Relaxed surfaces of LiTcO4 (Cmcm)

Miller indices refer to the conventional cell with roughly a = 5.7 Å, b = 8.8 Å, c = 6.5 Å. A slab's termination, or an adsorbate's site, needn't be the most stable one. Unless it was free, the lattice is the bulk crystal's, which may come from another functional.

A (011) slab (6 Li, 24 O and 6 Tc atoms), relaxed in r2SCAN:
36
Lattice="5.7295 0 0 0 10.6769 0 0 0 21.8872" pbc="T T F"
O 0 1.168 7.024
O 0 6.64 7.322
O 1.39 9.104 7.333
O 4.34 9.104 7.333
Tc 0 8.269 7.875
Li 2.865 10.046 8.32
Li 0 5.111 8.562
Tc 0 1.491 8.671
O 0 3.196 8.895
O 1.419 0.792 9.38
O 4.311 0.792 9.38
O 0 8.275 9.585
O 1.46 5.691 9.785
O 4.27 5.691 9.785
O 2.865 8.688 9.799
O 2.865 3.266 9.912
Tc 2.865 4.894 10.395
Li 2.865 1.499 10.944
Li 0 6.838 10.944
Tc 2.865 8.782 11.492
O 2.865 10.409 11.975
O 2.865 4.987 12.088
O 1.46 7.984 12.102
O 4.27 7.984 12.102
O 0 5.401 12.302
O 1.419 2.207 12.507
O 4.311 2.207 12.507
O 0 10.48 12.992
Tc 0 1.508 13.216
Li 0 8.565 13.325
Li 2.865 3.63 13.567
Tc 0 5.407 14.013
O 1.39 4.572 14.554
O 4.34 4.572 14.554
O 0 7.036 14.565
O 0 1.831 14.863

A (011) slab with H2O added as an adsorbate (2 H, 6 Li, 25 O and 6 Tc atoms), relaxed in r2SCAN with the first 19 atoms held:
39
Lattice="5.7295 0 0 0 10.6769 0 0 0 21.8872" pbc="T T F"
O 0 1.168 5.774
O 0 6.64 6.072
O 1.39 9.104 6.083
O 4.34 9.104 6.083
Tc 0 8.269 6.625
Li 2.865 10.046 7.07
Li 0 5.111 7.312
Tc 0 1.491 7.421
O 0 3.196 7.645
O 1.419 0.792 8.13
O 4.311 0.792 8.13
O 0 8.275 8.335
O 1.46 5.691 8.535
O 4.27 5.691 8.535
O 2.865 8.688 8.549
O 2.865 3.266 8.662
Tc 2.865 4.894 9.145
Li 2.865 1.499 9.694
Li 0 6.838 9.694
Tc 2.865 8.79 10.24
O 2.865 10.417 10.72
O 2.864 4.971 10.84
O 1.46 7.994 10.852
O 4.272 7.995 10.852
O 1.397 2.221 11.122
O 4.334 2.217 11.116
O 5.728 5.454 11.104
O 0.002 10.523 11.738
Tc 0 1.558 11.876
Li 0.001 8.624 12.027
Li 2.858 3.659 12.48
Tc 5.726 5.527 12.811
O 5.728 7.169 13.325
O 1.383 4.713 13.391
O 4.336 4.718 13.388
O 5.723 1.984 13.521
O 2.866 2.16 13.784
H 3.663 2.209 14.323
H 2.109 2.235 14.375

A (011) slab with H2O added as an adsorbate (2 H, 6 Li, 25 O and 6 Tc atoms), relaxed in r2SCAN with the first 19 atoms held:
39
Lattice="5.7295 0 0 0 10.6769 0 0 0 21.8872" pbc="T T F"
O 0 1.168 5.774
O 0 6.64 6.072
O 1.39 9.104 6.083
O 4.34 9.104 6.083
Tc 0 8.269 6.625
Li 2.865 10.046 7.07
Li 0 5.111 7.312
Tc 0 1.491 7.421
O 0 3.196 7.645
O 1.419 0.792 8.13
O 4.311 0.792 8.13
O 0 8.275 8.335
O 1.46 5.691 8.535
O 4.27 5.691 8.535
O 2.865 8.688 8.549
O 2.865 3.266 8.662
Tc 2.865 4.894 9.145
Li 2.865 1.499 9.694
Li 0 6.838 9.694
Tc 2.86 8.772 10.246
O 2.878 10.4 10.738
O 2.869 4.993 10.839
O 1.452 7.988 10.866
O 4.253 7.954 10.858
O 0.013 5.34 11.036
O 1.441 2.244 11.142
O 4.326 2.249 11.134
O 0.018 10.509 11.204
Tc 0.016 1.452 11.724
Li 2.889 3.566 12.229
Li 5.66 8.586 12.156
Tc 0.023 5.259 12.744
O 1.4 4.381 13.258
O 4.357 4.419 13.27
O 0.006 1.464 13.422
O 0.052 6.853 13.374
O 5.114 9.443 13.812
H 5.295 10.363 14.053
H 5.254 8.897 14.589
